Relaxed structures from a DFT study of an adlayer of CH3O on Sc/Si-terminated ScSi(010) (axes c < a < b)

They can include metastable forms and reference structures, such as a clean host or a free molecule. Learned potentials proposed many of the starting structures, and made any amorphous part.

A slab (C14H42O14Sc32Si32), relaxed in rev-vdW-DF2 with the first 32 atoms held:
134
Lattice="10.8048 0 0 -0.896 10.7675 0 0 0 25" pbc="T T F"
Sc 0.619 0.673 6
Sc 6.022 0.673 6
Sc 3.096 3.365 6
Sc 8.499 3.365 6
Sc 0.171 6.057 6
Sc 5.574 6.057 6
Sc 2.648 8.749 6
Sc 8.051 8.749 6
Si 3.321 0.673 6.562
Si 8.723 0.673 6.562
Si 0.395 3.365 6.562
Si 5.798 3.365 6.562
Si 2.873 6.057 6.562
Si 8.275 6.057 6.562
Si -0.053 8.749 6.562
Si 5.35 8.749 6.562
Si 4.559 2.019 8.182
Si 9.961 2.019 8.182
Si 1.634 4.711 8.182
Si 7.036 4.711 8.182
Si 4.111 7.403 8.182
Si 9.514 7.403 8.182
Si 1.186 10.095 8.182
Si 6.588 10.095 8.182
Sc 1.858 2.019 8.744
Sc 7.26 2.019 8.744
Sc 4.335 4.711 8.744
Sc 9.738 4.711 8.744
Sc 1.41 7.403 8.744
Sc 6.812 7.403 8.744
Sc 3.887 10.095 8.744
Sc 9.289 10.095 8.744
Sc 4.061 7.435 10.939
Sc 6.591 10.043 10.935
Sc 1.166 10.137 10.93
Sc 4.55 2.021 10.972
Sc 9.968 2.018 10.988
Sc 1.607 4.7 11.013
Sc 7.005 4.665 10.957
Sc 9.493 7.391 10.969
Si 7.261 1.932 11.376
Si 1.377 7.42 11.433
Si 3.899 10.116 11.448
Si 4.333 4.684 11.48
Si 9.701 4.695 11.55
Si 6.816 7.367 11.538
Si 9.298 10.095 11.48
Si 1.855 2.027 11.572
Si 8.316 3.289 12.942
Si 2.55 8.883 12.873
Si 6.073 0.667 13.006
Si 0.175 6.114 13.025
Si 5.49 6.075 13.027
Si 8.029 8.829 12.995
Si 0.534 0.687 13.091
Si 3.033 3.497 13.065
Sc -0.048 8.653 13.973
Sc 5.386 8.668 13.964
Sc 5.596 3.082 14.203
Sc -0.079 3.288 14.328
O 6.234 5.225 14.498
Sc 2.603 6.793 14.676
Sc 2.588 1.215 15.008
O 9.519 4.892 15.027
Sc 8.046 1.179 15.076
Sc 8.174 6.6 15.183
O 3.973 8.201 15.424
O 6.581 7.934 15.549
O 1.24 8.071 15.529
O 9.458 8.126 15.544
H 2.725 9.826 15.514
H 4.48 10.238 15.52
O 4.375 1.976 15.627
O 1.528 2.843 15.614
O 6.972 2.785 15.719
H 4.619 4.523 15.677
C 5.418 5.297 15.696
H 4.918 6.263 15.75
O 9.737 2.042 15.758
H 0.664 4.984 15.789
C 3.713 9.503 15.871
H 8.202 9.722 15.908
C -0.384 5.177 16.093
H 9.962 10.084 16.051
C 9.175 9.324 16.23
O 2.742 5.889 16.366
H -0.396 6.24 16.352
H 6.07 5.177 16.562
O 2.147 0.291 16.661
O 7.542 0.251 16.704
H 2.994 3.717 16.759
H 8.135 4.082 16.816
C 2.008 3.269 16.884
C 1.111 8.046 16.937
C 6.252 8.09 16.928
H 0.394 1.351 17.032
H 5.764 1.384 17.039
C 4.76 1.803 16.993
C 7.413 3.277 16.974
H 10.177 4.591 16.994
O 8.076 6.178 17.05
H 3.717 9.567 16.973
C 10.196 1.773 17.081
H 5.532 8.893 17.062
H 1.347 4.018 17.334
H 0.871 7.043 17.313
H 0.335 8.733 17.268
H 9.123 9.151 17.321
H 5.837 7.169 17.361
H 2.06 8.341 17.405
H 4.068 1.128 17.504
H 4.745 2.767 17.529
H 7.152 8.343 17.498
H 9.536 1.051 17.577
H 2.08 2.427 17.576
H 7.879 2.482 17.562
H 6.574 3.667 17.573
H 10.214 2.692 17.691
C 3.211 5.972 17.672
H 3.972 5.193 17.89
H 3.681 6.951 17.88
C 2.086 0.087 18.043
C 7.424 0.09 18.087
H 2.396 5.829 18.412
C 8.438 6.21 18.384
H 1.963 10.145 18.389
H 5.546 10.432 18.368
H 0.207 10.451 18.352
H 9.46 6.619 18.529
H 7.304 10.179 18.488
H 2.231 1.023 18.62
H 7.516 1.048 18.635
H 8.426 5.192 18.831
H 7.744 6.835 18.984

A slab (C14H42O14Sc32Si32), relaxed in rev-vdW-DF2 with the first 32 atoms held:
134
Lattice="10.8048 0 0 -0.896 10.7675 0 0 0 25" pbc="T T F"
Sc 0.619 0.673 6
Sc 6.022 0.673 6
Sc 3.096 3.365 6
Sc 8.499 3.365 6
Sc 0.171 6.057 6
Sc 5.574 6.057 6
Sc 2.648 8.749 6
Sc 8.051 8.749 6
Si 3.321 0.673 6.562
Si 8.723 0.673 6.562
Si 0.395 3.365 6.562
Si 5.798 3.365 6.562
Si 2.873 6.057 6.562
Si 8.275 6.057 6.562
Si -0.053 8.749 6.562
Si 5.35 8.749 6.562
Si 4.559 2.019 8.182
Si 9.961 2.019 8.182
Si 1.634 4.711 8.182
Si 7.036 4.711 8.182
Si 4.111 7.403 8.182
Si 9.514 7.403 8.182
Si 1.186 10.095 8.182
Si 6.588 10.095 8.182
Sc 1.858 2.019 8.744
Sc 7.26 2.019 8.744
Sc 4.335 4.711 8.744
Sc 9.738 4.711 8.744
Sc 1.41 7.403 8.744
Sc 6.812 7.403 8.744
Sc 3.887 10.095 8.744
Sc 9.289 10.095 8.744
Sc 4.018 7.42 10.937
Sc 9.42 7.42 10.937
Sc 1.165 10.084 10.917
Sc 6.567 10.083 10.917
Sc 4.564 2.004 10.97
Sc 9.967 2.003 10.969
Sc 1.627 4.686 10.973
Sc 7.029 4.686 10.973
Si 4.341 4.665 11.425
Si 9.743 4.665 11.426
Si 3.877 10.086 11.395
Si 9.28 10.085 11.394
Si 1.868 1.986 11.535
Si 7.271 1.986 11.534
Si 1.378 7.395 11.627
Si 6.78 7.394 11.627
Si 0.589 0.583 13.012
Si 5.994 0.583 13.013
Si 3.073 3.442 13.021
Si 8.475 3.44 13.021
Si -0.028 6.069 13.019
Si 5.374 6.069 13.019
Si 2.576 9.004 13
Si 7.978 9.004 13
Sc -0.1 8.655 13.963
Sc 5.302 8.655 13.963
Sc 0.212 2.976 14.155
Sc 5.615 2.975 14.157
O 0.74 5.141 14.399
O 6.144 5.142 14.4
Sc 2.668 6.656 14.694
Sc 8.071 6.657 14.694
Sc 2.73 1.009 14.879
Sc 8.134 1.014 14.886
O 1.209 7.863 15.45
O 6.612 7.865 15.45
O 4.021 8.01 15.491
O 9.423 8.012 15.491
O 4.436 1.879 15.59
O 9.839 1.887 15.593
O 1.664 2.641 15.567
O 7.064 2.643 15.573
H 4.608 4.396 15.642
H 10.005 4.396 15.637
C 0.012 5.155 15.65
C 5.417 5.157 15.652
H -0.459 6.126 15.796
H 4.942 6.127 15.796
H -0.833 10.011 15.801
H 4.572 10.006 15.807
H 2.813 9.638 15.885
H 8.214 9.639 15.88
C 3.811 9.247 16.117
C 9.212 9.251 16.113
H 0.733 4.973 16.445
H 6.14 4.979 16.447
O 2.773 5.78 16.41
O 8.177 5.781 16.41
O 2.2 0.099 16.526
O 7.609 0.103 16.534
H 3.008 3.7 16.697
H 8.4 3.702 16.711
C 2.137 3.06 16.834
C 7.529 3.062 16.843
H 5.862 1.245 16.937
H 0.46 1.26 16.943
C 4.856 1.662 16.934
C 10.259 1.679 16.938
C 1.048 7.847 16.862
C 6.452 7.851 16.862
H 0.717 6.871 17.236
H 6.115 6.877 17.237
H 0.322 8.595 17.17
H 5.732 8.604 17.17
H 3.9 9.164 17.216
H 9.303 9.172 17.212
H 7.409 8.073 17.35
H 4.183 0.961 17.441
H 1.374 3.625 17.39
H 6.762 3.625 17.396
H 2.002 8.076 17.351
H 9.586 0.982 17.451
H 2.412 2.203 17.45
H 7.801 2.205 17.46
H 4.851 2.608 17.504
H 10.257 2.628 17.502
C 3.271 5.894 17.701
C 8.675 5.896 17.701
H 3.972 5.067 17.946
H 9.379 5.069 17.946
H 3.824 6.841 17.854
H 9.228 6.844 17.855
C 1.23 10.67 17.908
C 6.643 10.671 17.916
H 0.233 10.3 18.216
H 5.646 10.306 18.226
H 1.978 9.938 18.262
H 7.389 9.935 18.264
H 2.293 0.833 18.486
H 7.714 0.832 18.495
H 2.46 5.852 18.457
H 7.865 5.853 18.458

A slab (C16H48O16Sc32Si32), relaxed in rev-vdW-DF2 with the first 32 atoms held:
144
Lattice="10.8048 0 0 -0.896 10.7675 0 0 0 25" pbc="T T F"
Sc 0.619 0.673 6
Sc 6.022 0.673 6
Sc 3.096 3.365 6
Sc 8.499 3.365 6
Sc 0.171 6.057 6
Sc 5.574 6.057 6
Sc 2.648 8.749 6
Sc 8.051 8.749 6
Si 3.321 0.673 6.562
Si 8.723 0.673 6.562
Si 0.395 3.365 6.562
Si 5.798 3.365 6.562
Si 2.873 6.057 6.562
Si 8.275 6.057 6.562
Si -0.053 8.749 6.562
Si 5.35 8.749 6.562
Si 4.559 2.019 8.182
Si 9.961 2.019 8.182
Si 1.634 4.711 8.182
Si 7.036 4.711 8.182
Si 4.111 7.403 8.182
Si 9.514 7.403 8.182
Si 1.186 10.095 8.182
Si 6.588 10.095 8.182
Sc 1.858 2.019 8.744
Sc 7.26 2.019 8.744
Sc 4.335 4.711 8.744
Sc 9.738 4.711 8.744
Sc 1.41 7.403 8.744
Sc 6.812 7.403 8.744
Sc 3.887 10.095 8.744
Sc 9.289 10.095 8.744
Sc 9.454 7.384 10.898
Sc 1.16 10.092 10.916
Sc 4.625 2.026 10.985
Sc 10.009 2.051 11.011
Sc 1.582 4.636 10.994
Sc 7.005 4.633 10.999
Sc 4.076 7.391 10.983
Sc 6.543 10.12 10.953
Si 4.238 4.655 11.356
Si 9.701 4.72 11.433
Si 1.918 1.961 11.528
Si 1.325 7.315 11.476
Si 6.762 7.289 11.452
Si 9.273 10.112 11.458
Si 3.913 10.16 11.478
Si 7.34 2.009 11.551
Si 2.588 8.804 12.792
Si 7.903 8.77 12.811
Si 5.411 5.937 12.865
Si 0.661 0.596 13.037
Si 3.138 3.365 13.013
Si 0.099 5.974 13.049
Si 6.123 0.738 13.118
Si 8.604 3.428 13.083
Sc -0.185 8.638 13.564
Sc 5.151 8.657 13.889
H 3.856 0.575 14.166
O 8.578 8.288 14.391
O 3.024 9.261 14.421
Sc 7.696 5.884 14.483
Sc 5.312 2.962 14.787
Sc -0.107 2.483 14.919
H 1.542 10.637 14.949
C 2.634 10.57 14.885
H 4.667 5.713 15.225
O 6.151 7.158 15.156
H 4.035 7.345 15.276
H 8.523 10.176 15.258
H 2.757 4.753 15.432
O 9.051 1.484 15.521
O 0.352 8.291 15.477
C 8.351 9.126 15.546
O 6.585 4.431 15.621
C 4.891 6.712 15.614
Sc 0.267 6.239 15.849
O 5.222 9.516 15.831
Sc 7.287 0.365 15.918
H 7.347 8.916 15.935
H 3.107 10.733 15.862
H 8.898 3.497 16.087
O 3.753 3.074 16.16
O 0.146 4.179 16.161
O 8.997 6.222 16.238
H 9.085 8.878 16.311
C 3.073 4.301 16.389
H 0.37 10.12 16.421
O 5.794 1.638 16.524
H 7.55 2.535 16.513
C 8.639 2.49 16.457
C 0.681 9.088 16.604
O 0.887 1.579 16.701
H 4.84 6.715 16.709
H 1.756 9.058 16.8
H 3.71 8.637 16.946
H 2.177 4.134 16.993
C 6.5 4.733 17.007
H 3.702 4.998 16.954
O 1.716 6.581 17.098
C 4.671 9.153 17.086
H 6.545 5.814 17.177
H 10.143 0.354 17.405
H 5.559 4.367 17.439
Sc 2.765 1.853 17.539
H 9.047 2.292 17.452
C 8.73 6.759 17.528
H 7.834 7.403 17.526
H 0.172 8.73 17.519
C -0.071 4.265 17.569
H 7.335 4.28 17.569
H 5.363 8.495 17.644
H 4.473 10.041 17.697
O 7.027 10.706 17.676
C 0.186 0.94 17.783
H 9.685 4.085 17.839
C 5.747 1.879 17.929
H 9.572 7.384 17.889
H 0.181 5.271 17.953
H 0.58 3.574 18.122
H 4.976 2.628 18.186
O 3.237 0.16 18.318
H 0.859 0.264 18.34
H 6.704 2.275 18.311
H 8.581 5.964 18.279
C 2.19 6.673 18.404
H 3.276 6.898 18.426
H 5.53 0.955 18.478
H 10.609 1.683 18.505
H 2.051 5.729 18.97
H 1.685 7.485 18.968
C 7.198 10.418 19.021
O 2.513 2.883 19.12
H 8.04 9.712 19.181
H 3.134 9.443 19.527
H 6.292 9.957 19.466
H 8.32 0.565 19.61
C 2.516 10.362 19.581
H 1.547 10.074 20.039
H 3.913 0.291 20.285
C 2.197 3.005 20.473
H 1.442 3.801 20.633
H 1.785 2.065 20.89
H 3.09 3.274 21.069

A slab (C16H48O16Sc32Si32), relaxed in rev-vdW-DF2 with the first 32 atoms held:
144
Lattice="10.8048 0 0 -0.896 10.7675 0 0 0 25" pbc="T T F"
Sc 0.619 0.673 6
Sc 6.022 0.673 6
Sc 3.096 3.365 6
Sc 8.499 3.365 6
Sc 0.171 6.057 6
Sc 5.574 6.057 6
Sc 2.648 8.749 6
Sc 8.051 8.749 6
Si 3.321 0.673 6.562
Si 8.723 0.673 6.562
Si 0.395 3.365 6.562
Si 5.798 3.365 6.562
Si 2.873 6.057 6.562
Si 8.275 6.057 6.562
Si -0.053 8.749 6.562
Si 5.35 8.749 6.562
Si 4.559 2.019 8.182
Si 9.961 2.019 8.182
Si 1.634 4.711 8.182
Si 7.036 4.711 8.182
Si 4.111 7.403 8.182
Si 9.514 7.403 8.182
Si 1.186 10.095 8.182
Si 6.588 10.095 8.182
Sc 1.858 2.019 8.744
Sc 7.26 2.019 8.744
Sc 4.335 4.711 8.744
Sc 9.738 4.711 8.744
Sc 1.41 7.403 8.744
Sc 6.812 7.403 8.744
Sc 3.887 10.095 8.744
Sc 9.289 10.095 8.744
Sc 4.054 7.396 10.916
Sc 1.197 10.091 10.934
Sc 6.567 10.066 10.942
Sc 4.645 1.987 10.994
Sc 10.011 2.105 11.014
Sc 1.601 4.692 10.973
Sc 6.985 4.652 11.019
Sc 9.469 7.435 10.991
Si 4.266 4.671 11.403
Si 1.358 7.387 11.41
Si 9.31 10.2 11.429
Si 1.939 2.017 11.474
Si 9.688 4.761 11.524
Si 6.725 7.353 11.482
Si 3.88 10.07 11.544
Si 7.33 1.954 11.6
Si 5.374 6.015 12.912
Si 8.027 8.859 12.892
Si 0.731 0.728 13.011
Si 3.273 3.246 13.022
Si 0.175 6.123 13.036
Si 2.557 8.671 12.958
Si 6.166 0.451 13.105
Si 8.551 3.383 13.097
Sc -0.108 8.805 13.73
Sc 5.163 8.399 14.056
Sc 0.824 3.605 14.201
H 9.228 0.718 14.364
O 8.729 9.433 14.416
Sc 7.61 5.824 14.536
H 3.72 0.62 14.566
Sc 5.91 2.578 14.94
C 8.2 10.621 15.036
O 6.72 7.64 15.241
H 7.124 10.499 15.221
O 1.84 4.997 15.45
O 6.253 4.56 15.501
C 3.491 0.831 15.624
H 2.519 1.353 15.65
Sc 2.036 7.082 15.644
O 0.535 8.504 15.649
H 9.807 3.974 15.739
O 3.872 8.124 15.689
H 9.26 2.285 15.854
O 8.907 5.892 15.923
H 9.627 0.018 15.983
O 0.537 2.552 16.046
H 3.137 3.472 16.057
H 2.491 10.632 16.14
O 4.526 1.622 16.233
O 7.197 1.987 16.194
C 9.992 3 16.239
H 0.044 10.397 16.339
C 2.752 4.444 16.404
H 8.3 8.277 16.427
H 3.627 5.105 16.529
C 7.217 8.12 16.493
C 0.193 9.373 16.72
H 4.794 9.671 16.736
H 6.75 9.075 16.768
C 6.14 4.786 16.906
C 4.165 8.782 16.919
H -0.18 5.613 17.057
H 5.686 5.776 17.088
C 9.592 5.999 17.136
H -0.743 9.051 17.204
H 9.771 3.206 17.31
H 7.015 7.394 17.297
C 7.385 1.424 17.45
H 5.495 4.033 17.384
H 2.272 4.342 17.394
H 7.128 4.746 17.394
H 3.244 9.124 17.414
O 1.991 6.994 17.522
H 9.66 7.048 17.472
H 0.986 9.391 17.484
H 6.865 0.448 17.552
H 4.688 8.114 17.622
H 8.45 1.226 17.655
H 9.083 5.426 17.937
Sc 0.877 1.987 18.033
H 7.044 2.107 18.264
Sc 4.634 1.374 18.351
O 10.42 0.645 18.504
O 2.618 1.06 18.67
H 8.358 9.725 18.79
C 1.858 7.009 18.904
O 0.673 3.46 19.208
H 0.806 7.188 19.208
O 4.833 3.014 19.257
H 2.171 6.043 19.345
O 4.402 10.641 19.306
H 2.479 7.809 19.359
C 8.816 10.562 19.355
H 4.984 5.054 19.563
H 5.9 9.252 19.656
H 8.894 0.327 19.875
C 2.381 0.578 20.006
H 10.332 4.987 20.011
H 1.439 10.244 20.006
C 4.732 4.118 20.101
H 9.474 10.118 20.128
C 5.049 9.753 20.161
C 0.104 4.093 20.315
H 1.431 0.975 20.402
H 3.701 4.227 20.491
H 4.359 8.959 20.509
H 3.187 0.899 20.685
H 10.22 3.419 20.862
H 5.419 4.03 20.963
H 0.883 4.426 21.027
H 5.449 10.267 21.056
